Relaxed point defects in PdRuAs2Hf2 (I-42d)

Each is one defect in a periodic cell, named by the atoms that it adds and removes. Nearby atoms may have rearranged, and its site needn't be the most stable one. Unless it was free, the lattice is the bulk crystal's, which may come from another functional.

One interstitial He atom (As16HeHf16Pd8Ru8), relaxed in r2SCAN with the lattice free:
49
Lattice="6.1042 6.0872 0 6.1014 -6.0844 0 -0.0042 -18.2573 -12.1136" pbc="T T T"
Pd 6.092 -18.268 -12.083
Ru 3.041 -15.226 -12.088
Ru 9.144 -15.225 -12.087
Pd 6.093 -12.183 -12.08
As 4.513 -19.791 -10.566
Hf 7.635 -19.793 -10.567
As 1.6 -16.734 -10.585
Hf 4.548 -16.744 -10.567
As 7.67 -16.746 -10.566
Hf 10.625 -16.739 -10.577
As 4.482 -13.719 -10.585
Hf 7.662 -13.71 -10.577
Pd 6.093 -15.216 -9.052
He 6.093 -12.183 -9.111
Pd 6.093 -9.15 -9.052
Ru 3.028 -12.185 -9.05
Ru 9.158 -12.181 -9.05
Hf 4.554 -13.686 -7.525
As 7.64 -13.658 -7.515
Hf 1.512 -10.683 -7.534
As 4.546 -10.708 -7.515
Hf 7.633 -10.679 -7.525
As 10.674 -10.716 -7.537
Hf 4.573 -7.598 -7.534
As 7.616 -7.562 -7.537
Ru 6.093 -12.183 -6.016
Pd 3.042 -9.14 -6.013
Pd 9.145 -9.139 -6.014
Ru 6.095 -6.097 -6.021
Hf 4.595 -10.663 -4.502
As 7.561 -10.661 -4.507
Hf 1.49 -7.618 -4.502
As 4.626 -7.619 -4.507
Hf 7.593 -7.617 -4.506
As 10.729 -7.617 -4.507
Hf 4.596 -4.577 -4.506
As 7.563 -4.575 -4.507
Ru 6.095 -9.139 -2.993
Pd 3.044 -6.096 -2.995
Pd 9.145 -6.098 -2.995
Ru 6.094 -3.054 -2.993
Hf 7.618 -4.554 -1.484
As 4.571 -4.521 -1.484
As 1.517 -1.588 -1.484
Hf 4.571 -1.556 -1.483
As 7.622 -1.589 -1.483
Hf 10.675 -1.553 -1.484
Hf 7.621 1.534 -1.483
As 4.57 1.567 -1.483
